Relaxed crystal structures

Ba3Ag3Cd8 (Immm), relaxed in r2SCAN:
{"group": "Immm", "cell": {"a": 5.013, "b": 10.587, "c": 14.246}, "sites": [["Ba", "2a", 0, 0, 0], ["Ba", "4i", 0, 0, 0.3151], ["Ag", "2d", 0.5, 0, 0.5], ["Ag", "4h", 0, 0.2261, 0.5], ["Cd", "8l", 0, 0.2843, 0.1174], ["Cd", "8l", 0, 0.3543, 0.3244]]}

Na3Ag3Ga8 (Immm), relaxed in r2SCAN:
{"group": "Immm", "cell": {"a": 4.294, "b": 9.771, "c": 12.793}, "sites": [["Na", "2a", 0, 0, 0], ["Na", "4i", 0, 0, 0.3106], ["Ag", "2d", 0.5, 0, 0.5], ["Ag", "4h", 0, 0.2112, 0.5], ["Ga", "8l", 0, 0.2756, 0.1335], ["Ga", "8l", 0, 0.3669, 0.3268]]}

Tb3Au3Ga8 (Immm), relaxed in r2SCAN:
{"group": "Immm", "cell": {"a": 4.299, "b": 9.576, "c": 12.716}, "sites": [["Tb", "2a", 0, 0, 0], ["Tb", "4i", 0, 0, 0.3076], ["Au", "2d", 0.5, 0, 0.5], ["Au", "4h", 0, 0.2093, 0.5], ["Ga", "8l", 0, 0.2797, 0.141], ["Ga", "8l", 0, 0.3711, 0.3372]]}

Ho3Rh3Ga8 (Immm), relaxed in r2SCAN:
{"group": "Immm", "cell": {"a": 4.151, "b": 9.709, "c": 12.245}, "sites": [["Ho", "2a", 0, 0, 0], ["Ho", "4i", 0, 0, 0.3306], ["Rh", "2d", 0.5, 0, 0.5], ["Rh", "4h", 0, 0.2229, 0.5], ["Ga", "8l", 0, 0.2826, 0.1227], ["Ga", "8l", 0, 0.3701, 0.3297]]}

Ho3Pd3Ga8 (Immm), relaxed in r2SCAN:
{"group": "Immm", "cell": {"a": 4.174, "b": 9.812, "c": 12.188}, "sites": [["Ho", "2a", 0, 0, 0], ["Ho", "4i", 0, 0, 0.3185], ["Pd", "2d", 0.5, 0, 0.5], ["Pd", "4h", 0, 0.2118, 0.5], ["Ga", "8l", 0, 0.2806, 0.1297], ["Ga", "8l", 0, 0.3724, 0.3347]]}
